Relaxed structures from a DFT study of gaseous WOCl3; name: trichlorooxotungsten

They can include metastable forms and fragments. An ion may have rearranged or come apart. Learned potentials proposed many of the starting structures.

The cation of WOCl3 (3 Cl, 1 O and 1 W atoms, charge +1, singlet), relaxed in ωB97X-D3(BJ):
5
pbc="F F F"
W 0.028 -0.043 -0.032
O 0.786 -1.226 -0.904
Cl 1.135 1.808 -0.343
Cl 0.064 -0.654 2.059
Cl -2.013 0.115 -0.779

The anion of WOCl3 (3 Cl, 1 O and 1 W atoms, charge -1, triplet), relaxed in ωB97X-D3(BJ):
5
pbc="F F F"
W -0.026 -0.261 -0.033
O 0.382 -1.755 -0.733
Cl 1.122 1.737 -0.641
Cl 0.643 -0.19 2.22
Cl -2.121 0.469 -0.813
